Relaxed structures: Im-3m Nb(111) on P63/mmc NbSe2(0001)

4 cells of Nb(111) on 7 of NbSe2(0001), with [01-1] along [5-4-10]; the film is strained by −1.6% and −1.6% in the plane and +3.0% along its normal. The learned potential PET-MAD placed the film on the substrate, for up to three pairs of terminations. DFT then relaxed up to 6 Å on each side of the interface, with the rest of the substrate held and the rest of the film rigid, and the same atoms of each slab alone.

The interface (Nb66Se28), relaxed in r2SCAN+rVV10:
94
Lattice="-1.7333 9.0065 0 -6.9332 -6.0043 0 0 0 35.84" pbc="T T F"
Se -6.942 -4.002 6.621
Se -5.209 -1 6.621
Se -1.742 -1 6.621
Se -6.942 2.002 6.621
Se -3.475 2.002 6.621
Se -5.209 5.004 6.621
Se -1.742 5.004 6.621
Nb -5.206 -3 8.289
Nb -6.939 0.002 8.289
Nb -3.472 0.002 8.289
Nb -0.006 0.002 8.289
Nb -5.206 3.004 8.289
Nb -1.739 3.004 8.289
Nb -3.472 6.006 8.289
Se -6.939 -3.998 9.938
Se -5.206 -0.995 9.938
Se -1.739 -0.995 9.938
Se -6.939 2.007 9.938
Se -3.472 2.007 9.938
Se -5.206 5.009 9.938
Se -1.739 5.009 9.938
Se -3.436 -2.067 12.894
Se -6.86 -2.011 12.943
Se -5.251 1.007 12.893
Se -1.681 1.044 12.888
Se -3.486 3.945 12.947
Se -1.75 7.056 12.94
Se -6.917 4.003 13.031
Nb -3.455 -0.007 14.45
Nb -6.974 -0.005 14.546
Nb -0.032 0.05 14.637
Nb -5.207 2.933 14.644
Nb -1.685 3.034 14.552
Nb -3.436 5.952 14.553
Nb -5.128 -2.99 14.65
Se -3.269 -1.893 16.2
Se -5.189 0.777 16.193
Se -1.91 1.099 16.199
Se -6.862 -1.971 16.34
Se -3.458 3.915 16.33
Se -1.791 7.051 16.305
Se -6.919 3.999 16.421
Nb -4.84 -2.664 18.03
Nb -0.454 0.125 18.023
Nb -5.06 2.505 18.031
Nb -1.744 5.064 18.095
Nb -2.479 2.433 18.64
Nb -6.041 -0.36 18.669
Nb -3.599 6.981 18.691
Nb -6.905 4.002 19.149
Nb -3.455 0.011 19.727
Nb -7.028 -3.009 19.832
Nb -7.726 1.447 19.881
Nb -4.288 4.626 19.851
Nb -4.409 -2.439 20.808
Nb -0.872 0.42 20.805
Nb -5.08 2.036 20.808
Nb -1.72 5.034 20.783
Nb -6.04 -0.451 21.696
Nb -2.543 2.482 21.688
Nb -3.498 7.01 21.71
Nb -6.918 4.002 21.897
Nb -3.456 -0.014 22.734
Nb -6.936 -2.997 22.784
Nb -7.779 1.485 22.802
Nb -4.3 4.513 22.785
Nb -4.322 -2.522 23.721
Nb -0.855 0.48 23.721
Nb -5.189 1.981 23.721
Nb -1.722 4.983 23.721
Nb -6.056 -0.523 24.681
Nb -2.59 2.48 24.681
Nb -6.923 3.981 24.681
Nb -3.456 6.983 24.681
Nb -6.924 -3.026 25.669
Nb -3.457 -0.024 25.669
Nb -7.791 1.477 25.669
Nb -4.324 4.479 25.669
Nb -4.325 -2.524 26.605
Nb -0.858 0.478 26.605
Nb -5.192 1.979 26.605
Nb -1.725 4.981 26.605
Nb -6.054 -0.52 27.691
Nb -2.588 2.482 27.691
Nb -6.921 3.983 27.691
Nb -3.455 6.986 27.691
Nb -6.919 -3.023 28.531
Nb -3.453 -0.02 28.531
Nb -7.786 1.481 28.531
Nb -4.319 4.483 28.531
Nb -4.325 -2.526 29.256
Nb -0.859 0.476 29.256
Nb -5.192 1.977 29.256
Nb -1.725 4.979 29.256

The strained slab of Im-3m Nb(111) alone (Nb52), relaxed in r2SCAN+rVV10:
52
Lattice="-1.7333 9.0065 0 -6.9332 -6.0043 0 0 0 25.6" pbc="T T F"
Nb -4.301 -2.45 7.308
Nb -0.835 0.552 7.308
Nb -5.168 2.054 7.308
Nb -1.701 5.056 7.308
Nb -6.037 -0.455 8.009
Nb -2.57 2.547 8.009
Nb -6.904 4.048 8.009
Nb -3.437 7.05 8.009
Nb -6.896 -2.935 8.851
Nb -3.429 0.067 8.851
Nb -7.762 1.569 8.851
Nb -4.296 4.571 8.851
Nb -4.302 -2.453 9.939
Nb -0.836 0.549 9.939
Nb -5.169 2.051 9.939
Nb -1.702 5.053 9.939
Nb -6.038 -0.458 10.831
Nb -2.571 2.544 10.831
Nb -6.905 4.045 10.831
Nb -3.438 7.047 10.831
Nb -6.904 -2.958 11.837
Nb -3.437 0.045 11.837
Nb -7.77 1.546 11.837
Nb -4.304 4.548 11.837
Nb -4.318 -2.498 12.803
Nb -0.852 0.504 12.803
Nb -5.185 2.005 12.803
Nb -1.718 5.007 12.803
Nb -6.052 -0.498 13.764
Nb -2.586 2.504 13.764
Nb -6.919 4.005 13.764
Nb -3.452 7.007 13.764
Nb -6.92 -3.002 14.751
Nb -3.454 0 14.751
Nb -7.787 1.501 14.751
Nb -4.32 4.503 14.751
Nb -4.321 -2.5 15.688
Nb -0.854 0.502 15.688
Nb -5.188 2.003 15.688
Nb -1.721 5.005 15.688
Nb -6.051 -0.496 16.773
Nb -2.584 2.506 16.773
Nb -6.917 4.008 16.773
Nb -3.451 7.01 16.773
Nb -6.915 -2.998 17.613
Nb -3.449 0.004 17.613
Nb -7.782 1.505 17.613
Nb -4.316 4.507 17.613
Nb -4.321 -2.502 18.338
Nb -0.855 0.5 18.338
Nb -5.188 2.001 18.338
Nb -1.721 5.003 18.338
